Relaxed structures from a DFT study of F on O's site in a stack of monoclinic ZrO2(010) between TiN(001) electrodes with 5.5 more O per nm²

They can include metastable forms and reference structures, such as a clean host or a free molecule. Learned potentials proposed many of the starting structures, and made any amorphous part.

A periodic cell (FN60O123Ti60Zr56), relaxed in r2SCAN:
300
Lattice="10.6607 0 0 3.6445 10.1684 0 0.5174 -0.2549 30.6042" pbc="T T T"
Ti 5.839 7.709 0.013
Ti 8.293 9.282 0.003
N 11.258 2.252 0.117
N 11.96 6.404 0.143
Ti 9.872 6.659 0.066
N 6.12 9.85 0.114
N 8.937 0.424 0.201
N 4.839 1.318 0.152
N 7.216 3.038 0.161
N 3.056 3.895 0.2
N 5.412 5.628 0.195
N 7.845 7.241 0.233
N 3.683 8.143 0.197
N 10.229 8.947 0.228
N 9.572 4.697 0.252
Ti 11.329 2.153 2.145
N 0.366 0.085 2.229
Ti 8.981 0.5 2.204
N 6.886 0.923 2.201
Ti 4.801 1.351 2.186
N 2.739 1.765 2.201
N 9.266 2.592 2.201
Ti 7.21 3.021 2.221
N 5.122 3.47 2.173
Ti 3.042 3.833 2.231
N 11.659 4.291 2.172
N 7.503 5.143 2.225
N 3.371 6.027 2.187
N 9.905 6.822 2.217
N 5.765 7.723 2.197
Ti 3.691 8.195 2.219
N 12.284 8.54 2.197
N 8.152 9.39 2.166
Ti 6.06 9.887 2.184
Ti 9.584 4.671 2.26
Ti 5.426 5.585 2.262
Ti 11.976 6.417 2.252
Ti 7.839 7.252 2.275
Ti 10.231 8.982 2.266
N 8.954 0.499 4.349
N 4.812 1.34 4.317
Ti 2.743 1.756 4.333
N 11.344 2.184 4.322
Ti 9.281 2.597 4.345
N 7.206 3.033 4.326
Ti 5.122 3.452 4.329
N 3.06 3.879 4.331
Ti 11.67 4.277 4.307
Ti 7.509 5.14 4.348
N 5.443 5.589 4.339
Ti 3.374 6.009 4.308
N 11.971 6.414 4.335
Ti 9.901 6.829 4.346
Ti 5.756 7.722 4.321
N 3.689 8.134 4.346
N 10.213 8.963 4.345
Ti 8.143 9.403 4.287
N 6.073 9.824 4.321
Ti 0.354 0.093 4.383
Ti 6.892 0.921 4.351
N 9.591 4.71 4.351
N 7.828 7.272 4.355
Ti 12.284 8.556 4.358
Ti 4.803 1.304 6.439
N 2.756 1.757 6.45
Ti 7.234 3.024 6.426
N 5.144 3.462 6.45
Ti 3.051 3.883 6.445
Ti 9.601 4.676 6.442
Ti 5.429 5.62 6.426
Ti 11.995 6.393 6.423
Ti 7.808 7.307 6.434
Ti 10.18 8.983 6.433
N 0.342 0.079 6.517
Ti 8.947 0.539 6.464
N 6.885 0.92 6.487
Ti 11.351 2.204 6.486
N 9.285 2.601 6.496
N 11.668 4.298 6.504
N 7.519 5.155 6.466
N 3.376 6.009 6.492
N 9.895 6.83 6.49
N 5.748 7.713 6.488
Ti 3.697 8.104 6.451
N 12.277 8.555 6.499
N 8.136 9.391 6.456
Ti 6.082 9.82 6.474
N 4.86 1.405 8.412
N 3.128 3.84 8.439
N 5.471 5.569 8.426
N 11.959 6.471 8.419
N 5.978 9.822 8.435
N 11.4 2.162 8.472
N 7.223 3.03 8.512
N 9.565 4.691 8.467
N 7.85 7.281 8.513
N 10.183 8.949 8.47
N 8.924 0.55 8.602
Ti 5.152 3.474 8.563
Ti 9.921 6.745 8.628
N 3.667 8.109 8.585
Ti 0.318 0.144 8.689
Ti 6.896 0.968 8.667
Ti 7.46 5.164 8.714
Ti 12.245 8.495 8.669
Ti 5.72 7.756 8.795
Ti 11.752 4.263 8.939
Ti 3.345 6.004 8.902
Ti 2.892 1.635 9.011
Ti 9.322 2.697 9.026
Ti 8.272 9.217 9.033
O 3.704 0.387 10.277
O 2.085 5.164 10.328
O 5.098 3.386 10.528
O 10.665 3.559 10.457
O 7.459 5.06 10.548
O 10.14 6.256 10.512
O 6.082 8.119 10.542
O 10.724 0.549 10.636
O 6.795 0.824 10.605
O 4.327 6.096 10.592
O 11.999 8.59 10.576
O 2.482 2.504 10.688
O 8.928 8.618 10.76
O 8.554 2.526 10.949
Zr 8.77 0.282 11.482
Zr 3.535 4.4 11.514
Zr 9.134 4.654 11.536
Zr 6.424 2.514 11.839
Zr 11.511 2.115 11.896
Zr 10.562 7.613 11.955
Zr 7.833 9.787 11.98
Zr 5.223 7.201 12.127
O 4.895 1.291 12.812
O 9.081 6.282 12.837
O 3.635 6.059 12.944
O 10.038 1.081 13.001
O 2.157 0.961 13.106
O 2.269 3.585 13.073
O 10.348 3.606 13.064
O 4.993 3.696 13.121
O 7.675 3.712 13.112
O 4.139 8.581 13.141
O 12.035 8.865 13.058
O 7.47 1.124 13.16
O 6.722 8.594 13.172
O 11.618 6.309 13.316
O 9.381 8.821 13.259
O 6.383 6.167 13.409
Zr 3.607 2.277 14.128
Zr 13.291 7.4 14.079
Zr 8.931 2.346 14.17
Zr 8.026 7.303 14.225
Zr 11.654 4.561 14.454
Zr 6.225 4.534 14.615
Zr 5.33 9.628 14.553
Zr 10.738 9.722 14.619
O 3.437 0.566 15.27
O 8.715 0.675 15.408
O 2.471 5.719 15.391
O 7.931 5.65 15.413
O 10.158 3.368 15.646
O 2.147 3.182 15.663
O 4.782 3.193 15.664
O 7.461 3.169 15.749
O 3.887 8.311 15.668
O 6.552 8.293 15.734
O 9.25 8.271 15.739
O 11.894 8.333 15.718
O 6.059 0.629 16.003
O 0.759 0.654 15.958
O 5.237 5.682 16.03
F 10.576 5.79 15.973
Zr 3.54 4.613 16.745
Zr 7.996 9.68 16.756
Zr 13.374 9.704 16.756
Zr 8.837 4.556 16.852
Zr 6.157 2.297 17.227
Zr 11.528 2.328 17.191
Zr 5.31 7.395 17.212
Zr 10.654 7.53 17.272
O 4.436 1.23 17.909
O 9.809 1.267 17.915
O 3.609 6.317 17.928
O 8.988 6.325 17.917
O 2.28 3.708 18.234
O 4.948 3.7 18.328
O 7.612 3.699 18.285
O 10.289 3.733 18.305
O 4.098 8.804 18.321
O 6.767 8.778 18.265
O 12.092 8.822 18.264
O 9.433 8.822 18.353
O 1.79 1.235 18.642
O 11.607 6.33 18.625
O 7.114 1.238 18.68
O 6.282 6.305 18.658
Zr 3.504 2.322 19.378
Zr 8.855 2.303 19.397
Zr 7.988 7.39 19.39
Zr 13.33 7.409 19.381
Zr 6.211 4.599 19.84
Zr 11.551 4.618 19.817
Zr 5.372 9.685 19.826
Zr 10.697 9.704 19.865
O 3.455 0.593 20.517
O 8.786 0.6 20.535
O 2.617 5.682 20.513
O 7.95 5.669 20.52
O 2.113 3.22 20.919
O 4.777 3.208 20.871
O 10.109 3.219 20.852
O 3.939 8.291 20.865
O 6.596 8.286 20.931
O 9.261 8.293 20.875
O 11.931 8.293 20.927
O 7.448 3.215 20.961
O 0.772 0.607 21.257
O 6.122 0.597 21.302
O 5.287 5.675 21.293
O 10.609 5.684 21.274
Zr 3.557 4.596 22.001
Zr 8.892 4.592 22.016
Zr 8.026 9.675 22.002
Zr 13.382 9.679 22.002
Zr 11.503 2.338 22.429
Zr 10.655 7.402 22.432
Zr 6.176 2.335 22.452
Zr 5.336 7.392 22.455
O 4.47 1.224 23.138
O 3.603 6.314 23.14
O 8.925 6.323 23.138
O 9.791 1.23 23.174
O 2.292 3.72 23.48
O 7.643 3.713 23.538
O 10.298 3.725 23.521
O 4.082 8.778 23.518
O 6.754 8.77 23.476
O 9.419 8.784 23.529
O 12.083 8.795 23.462
O 4.964 3.709 23.551
O 1.809 1.232 23.803
O 7.14 1.268 23.883
O 6.254 6.298 23.924
O 11.616 6.311 23.87
Zr 3.508 2.307 24.59
Zr 8.879 2.332 24.649
Zr 7.961 7.37 24.617
Zr 13.293 7.373 24.598
Zr 5.301 9.729 25.025
Zr 10.664 9.715 24.983
Zr 6.265 4.566 25.113
Zr 11.589 4.626 25.085
O 3.328 0.611 25.732
O 7.913 5.717 25.827
O 8.635 0.696 25.87
O 2.608 5.686 25.869
O 10.206 3.28 26.047
O 3.834 8.305 26.047
O 4.824 3.132 26.079
O 2.18 3.174 26.133
O 9.192 8.289 26.088
O 11.878 8.383 26.085
O 6.484 8.338 26.178
O 5.871 0.54 26.342
O 11.239 0.678 26.309
O 7.516 3.237 26.302
O 10.562 5.842 26.404
O 5.188 5.61 26.464
Zr 7.886 9.652 27.224
Zr 3.609 4.418 27.292
Zr 9.078 4.674 27.283
Zr 13.306 9.678 27.252
Zr 5.113 7.34 27.534
Zr 6.208 2.115 27.567
Zr 11.562 2.255 27.645
Zr 10.58 7.651 27.605
O 4.428 1.142 28.375
O 4.199 8.93 28.463
O 10.028 3.316 28.579
O 2.062 3.788 28.632
O 12.258 8.386 28.638
O 2.085 0.806 28.662
O 7.44 0.961 28.685
O 10.207 0.983 28.697
O 5.273 3.521 28.702
O 3.895 5.996 28.667
O 9.144 8.795 28.668
O 7.766 4.833 28.769
O 10.14 6.162 28.816
O 6.577 7.624 28.791
Ti 0.758 -0.11 29.971
Ti 3.35 1.239 30.057
Ti 9.8 2.402 30.265
Ti 7.394 0.766 30.486
Ti 12.299 4.016 30.54
Ti 7.96 4.889 30.533
Ti 5.519 3.338 30.586
Ti 3.891 5.898 30.584
Ti 12.68 8.302 30.56

A periodic cell (FN60O123Ti60Zr56), relaxed in HSE06:
300
Lattice="10.6607 0 0 3.6445 10.1684 0 0.5174 -0.2549 30.6042" pbc="T T T"
Ti 4.978 3.645 0.011
Ti 3.36 6.176 0.008
Ti 8.301 9.225 0.017
N 11.182 2.302 0.147
Ti 9.864 6.652 0.087
Ti 5.817 7.694 0.051
N 6.143 9.854 0.117
N 8.923 0.42 0.208
N 4.844 1.318 0.171
N 7.202 3.053 0.19
N 3.042 3.924 0.22
N 5.392 5.637 0.21
N 11.95 6.411 0.162
N 3.667 8.153 0.216
N 10.22 8.946 0.238
N 9.549 4.705 0.267
N 7.844 7.245 0.251
N 0.36 0.091 2.235
Ti 8.958 0.514 2.21
N 6.869 0.939 2.203
Ti 4.803 1.351 2.191
N 2.728 1.769 2.206
Ti 11.29 2.154 2.15
N 9.243 2.607 2.214
Ti 7.209 3.022 2.25
N 5.103 3.483 2.176
N 11.647 4.304 2.17
N 7.485 5.158 2.236
N 3.357 6.046 2.188
N 9.898 6.826 2.224
N 5.749 7.734 2.203
Ti 3.676 8.239 2.228
N 12.276 8.549 2.199
N 8.139 9.395 2.164
Ti 6.063 9.919 2.202
Ti 3.002 3.809 2.259
Ti 9.595 4.674 2.298
Ti 5.388 5.597 2.301
Ti 11.971 6.431 2.282
Ti 7.839 7.263 2.311
Ti 10.214 8.998 2.296
N 8.938 0.509 4.341
N 4.796 1.35 4.322
Ti 2.727 1.755 4.337
N 11.335 2.191 4.316
N 7.186 3.048 4.325
Ti 5.102 3.472 4.322
N 3.052 3.886 4.33
Ti 11.668 4.27 4.308
N 9.575 4.719 4.349
Ti 7.482 5.157 4.342
N 5.433 5.602 4.35
Ti 3.376 6.025 4.302
N 11.955 6.419 4.336
Ti 9.882 6.844 4.344
Ti 5.755 7.724 4.316
N 3.676 8.143 4.345
Ti 8.149 9.401 4.285
N 6.058 9.831 4.328
Ti 0.321 0.104 4.387
Ti 6.892 0.928 4.359
Ti 9.264 2.598 4.353
N 7.819 7.278 4.368
Ti 12.26 8.575 4.356
N 10.204 8.97 4.355
Ti 8.912 0.557 6.438
Ti 4.794 1.304 6.448
N 2.744 1.763 6.423
Ti 7.228 3.04 6.395
N 5.134 3.48 6.44
Ti 3.024 3.884 6.412
Ti 9.616 4.683 6.396
Ti 5.399 5.647 6.4
Ti 12.001 6.392 6.39
Ti 7.803 7.318 6.42
Ti 3.688 8.107 6.433
Ti 10.151 8.979 6.42
N 0.316 0.095 6.501
N 6.864 0.938 6.497
Ti 11.326 2.22 6.455
N 9.266 2.609 6.494
N 11.659 4.301 6.502
N 7.511 5.157 6.461
N 3.366 6.022 6.485
N 9.896 6.824 6.482
N 5.731 7.731 6.5
N 12.271 8.559 6.499
N 8.121 9.402 6.461
Ti 6.09 9.826 6.478
N 4.839 1.477 8.393
N 11.373 2.171 8.443
N 3.121 3.838 8.41
N 9.574 4.694 8.447
N 5.451 5.593 8.419
N 11.959 6.458 8.412
N 5.9 9.875 8.425
N 7.205 3.045 8.495
Ti 5.113 3.517 8.539
N 7.874 7.265 8.507
N 10.188 8.922 8.459
Ti 0.287 0.197 8.646
N 8.896 0.575 8.576
Ti 6.911 1.048 8.647
Ti 9.959 6.653 8.617
N 3.651 8.108 8.561
Ti 7.456 5.149 8.69
Ti 12.248 8.473 8.654
Ti 5.654 7.74 8.772
Ti 11.762 4.232 8.911
Ti 3.334 5.989 8.889
Ti 2.93 1.563 9.024
Ti 9.315 2.716 8.995
Ti 8.36 9.085 9.043
O 3.78 0.282 10.219
O 2.1 5.092 10.31
O 10.657 3.544 10.438
O 5.093 3.415 10.525
O 7.496 5.063 10.512
O 10.172 6.23 10.515
O 6.046 8.086 10.5
O 10.689 0.567 10.606
O 6.78 0.848 10.582
O 4.29 6.114 10.602
O 11.996 8.608 10.554
O 2.48 2.398 10.665
O 8.976 8.559 10.775
O 8.533 2.54 10.935
Zr 8.75 0.303 11.452
Zr 3.551 4.428 11.527
Zr 9.143 4.643 11.525
Zr 6.418 2.522 11.827
Zr 11.505 2.101 11.872
Zr 10.589 7.589 11.957
Zr 7.895 9.771 11.961
Zr 5.231 7.212 12.122
O 4.871 1.298 12.779
O 9.101 6.28 12.832
O 10.009 1.097 12.955
O 3.663 6.067 12.951
O 7.461 1.123 13.15
O 2.286 3.588 13.061
O 10.36 3.6 13.059
O 5.005 3.689 13.127
O 7.676 3.705 13.106
O 6.75 8.61 13.145
O 12.044 8.849 13.052
O 2.115 0.992 13.157
O 4.168 8.569 13.168
O 11.648 6.3 13.324
O 9.406 8.813 13.255
O 6.394 6.179 13.408
Zr 3.606 2.273 14.126
Zr 13.308 7.394 14.088
Zr 8.933 2.343 14.153
Zr 8.039 7.297 14.213
Zr 11.672 4.549 14.444
Zr 6.235 4.54 14.612
Zr 5.355 9.63 14.563
Zr 10.762 9.718 14.614
O 3.46 0.562 15.267
O 8.736 0.668 15.389
O 7.944 5.648 15.404
O 2.489 5.706 15.386
O 10.159 3.365 15.638
O 2.152 3.184 15.66
O 4.787 3.199 15.662
O 7.461 3.179 15.747
O 3.897 8.315 15.68
O 6.566 8.296 15.731
O 9.262 8.27 15.736
O 11.905 8.34 15.722
O 0.773 0.643 15.97
O 6.079 0.619 16.005
O 5.248 5.678 16.035
F 10.594 5.781 15.978
Zr 3.555 4.613 16.744
Zr 8.847 4.553 16.847
Zr 8.019 9.676 16.752
Zr 13.389 9.706 16.755
Zr 6.166 2.289 17.225
Zr 11.538 2.322 17.191
Zr 5.323 7.389 17.214
Zr 10.666 7.523 17.274
O 4.458 1.221 17.911
O 9.827 1.262 17.917
O 3.631 6.311 17.933
O 9.004 6.317 17.917
O 2.298 3.694 18.23
O 4.968 3.682 18.332
O 7.631 3.687 18.282
O 10.305 3.721 18.3
O 4.117 8.789 18.326
O 6.789 8.764 18.261
O 12.112 8.806 18.262
O 9.455 8.806 18.354
O 1.809 1.232 18.64
O 11.626 6.327 18.626
O 7.135 1.233 18.676
O 6.3 6.3 18.658
Zr 3.514 2.312 19.376
Zr 8.863 2.294 19.394
Zr 7.997 7.38 19.389
Zr 13.341 7.401 19.379
Zr 6.221 4.599 19.843
Zr 11.562 4.617 19.816
Zr 5.386 9.686 19.828
Zr 10.71 9.706 19.867
O 3.457 0.591 20.521
O 8.788 0.598 20.539
O 2.614 5.681 20.52
O 7.948 5.667 20.526
O 10.111 3.222 20.848
O 2.114 3.225 20.917
O 4.777 3.215 20.873
O 3.942 8.297 20.866
O 6.6 8.293 20.933
O 9.265 8.297 20.872
O 11.935 8.3 20.928
O 7.448 3.22 20.964
O 0.776 0.603 21.254
O 6.12 0.596 21.293
O 5.285 5.673 21.289
O 10.607 5.678 21.267
Zr 3.565 4.595 21.999
Zr 8.901 4.584 22.012
Zr 8.04 9.675 22.002
Zr 13.398 9.679 22.001
Zr 11.511 2.329 22.431
Zr 10.666 7.391 22.428
Zr 6.18 2.326 22.456
Zr 5.344 7.385 22.456
O 4.483 1.22 23.141
O 3.622 6.307 23.145
O 8.947 6.311 23.138
O 9.809 1.226 23.172
O 2.304 3.706 23.477
O 7.652 3.699 23.54
O 10.309 3.709 23.518
O 6.779 8.748 23.478
O 4.105 8.768 23.52
O 9.443 8.771 23.519
O 12.107 8.776 23.46
O 4.976 3.692 23.558
O 1.82 1.226 23.805
O 7.159 1.254 23.87
O 6.273 6.29 23.921
O 11.629 6.306 23.873
Zr 3.506 2.304 24.59
Zr 8.882 2.322 24.641
Zr 7.978 7.346 24.605
Zr 13.306 7.36 24.598
Zr 5.324 9.726 25.033
Zr 10.695 9.704 24.974
Zr 6.264 4.569 25.122
Zr 11.584 4.626 25.092
O 3.341 0.608 25.725
O 7.913 5.708 25.826
O 8.655 0.683 25.853
O 2.6 5.682 25.868
O 10.187 3.281 26.045
O 3.853 8.297 26.046
O 4.803 3.141 26.09
O 2.167 3.181 26.139
O 9.229 8.275 26.066
O 11.897 8.38 26.088
O 6.508 8.343 26.203
O 5.9 0.536 26.331
O 11.266 0.665 26.32
O 7.496 3.235 26.312
O 10.559 5.82 26.424
O 5.187 5.607 26.473
Zr 7.951 9.629 27.174
Zr 13.331 9.664 27.235
Zr 3.595 4.432 27.306
Zr 9.07 4.662 27.292
Zr 6.171 2.123 27.57
Zr 5.118 7.331 27.554
Zr 10.602 7.64 27.62
Zr 11.56 2.257 27.654
O 4.426 1.075 28.379
O 4.21 8.941 28.467
O 10.04 3.323 28.587
O 2.059 3.794 28.643
O 12.257 8.409 28.643
O 2.047 0.872 28.727
O 7.394 1.019 28.72
O 10.19 0.974 28.68
O 5.241 3.496 28.722
O 3.895 5.998 28.677
O 9.142 8.754 28.655
O 7.8 4.832 28.803
O 10.176 6.175 28.843
O 6.537 7.574 28.84
Ti 0.694 -0.068 29.934
Ti 3.4 1.17 30.061
Ti 9.794 2.503 30.299
Ti 7.375 0.82 30.501
Ti 12.321 4.028 30.551
Ti 7.937 4.915 30.568
Ti 12.649 8.313 30.586
